Relaxed structures from a DFT study of the recoil ejection of Si from the surface of bare Si(100), with buckled dimers (p(2×2))

They can include metastable forms, forms that only their symmetry keeps from distorting, and reference structures, such as a clean host or a free molecule. Many lattices were held, and may come from another functional. Learned potentials proposed many of the starting structures, and made any amorphous part.

A slab (16 H and 56 Si atoms), relaxed in r2SCAN with the first 32 atoms held:
72
Lattice="10.8715 0 0 0 10.8715 0 0 0 23.2" pbc="T T F"
H 0.814 0.798 2.007
H 6.227 0.815 2
H 1.92 1.904 2.007
H 7.338 1.927 2
H 3.515 3.532 2.007
H 8.969 3.509 2
H 4.622 4.638 2.007
H 10.08 4.62 2
H 6.25 6.233 2.007
H 0.791 6.251 2
H 7.356 7.339 2.007
H 1.903 7.362 2
H 3.533 8.945 2
H 8.951 8.968 2.007
H 4.644 10.056 2
H 10.057 10.074 2.007
Si 0 0 2.929
Si 5.436 0 2.929
Si 2.718 2.718 2.929
Si 8.154 2.718 2.929
Si 0 5.436 2.929
Si 5.436 5.436 2.929
Si 2.718 8.154 2.929
Si 8.154 8.154 2.929
Si 4.077 1.359 4.287
Si 9.513 1.359 4.287
Si 1.359 4.077 4.287
Si 6.795 4.077 4.287
Si 4.077 6.795 4.287
Si 9.513 6.795 4.287
Si 1.359 9.513 4.287
Si 6.795 9.513 4.287
Si 8.144 0.009 5.646
Si 5.483 2.67 5.642
Si 10.823 2.766 5.642
Si 2.709 5.445 5.645
Si 8.162 5.427 5.645
Si 0.048 8.106 5.642
Si 5.388 8.201 5.642
Si 2.727 10.862 5.646
Si 1.335 1.384 6.9
Si 4.101 4.053 6.9
Si 6.77 6.819 6.9
Si 9.537 9.488 6.9
Si 6.815 1.336 7.103
Si 9.489 4.098 7.101
Si 1.383 6.774 7.101
Si 4.056 9.536 7.103
Si 0 0 8.226
Si 2.717 2.719 8.227
Si 5.436 5.436 8.227
Si 8.154 8.152 8.226
Si 5.436 0 8.514
Si 8.152 2.718 8.51
Si 0 5.436 8.506
Si 2.72 8.154 8.51
Si 9.661 1.358 9.761
Si 4.075 1.512 9.764
Si 1.357 3.928 9.76
Si 6.641 4.074 9.763
Si 4.231 6.797 9.763
Si 9.515 6.944 9.76
Si 6.796 9.36 9.764
Si 1.211 9.514 9.761
Si 2.011 0.707 10.493
Si 3.414 4.74 10.497
Si 7.457 6.131 10.497
Si 8.86 10.165 10.493
Si 0.439 2.278 11.218
Si 4.985 3.167 11.221
Si 5.886 7.705 11.221
Si 10.433 8.594 11.217
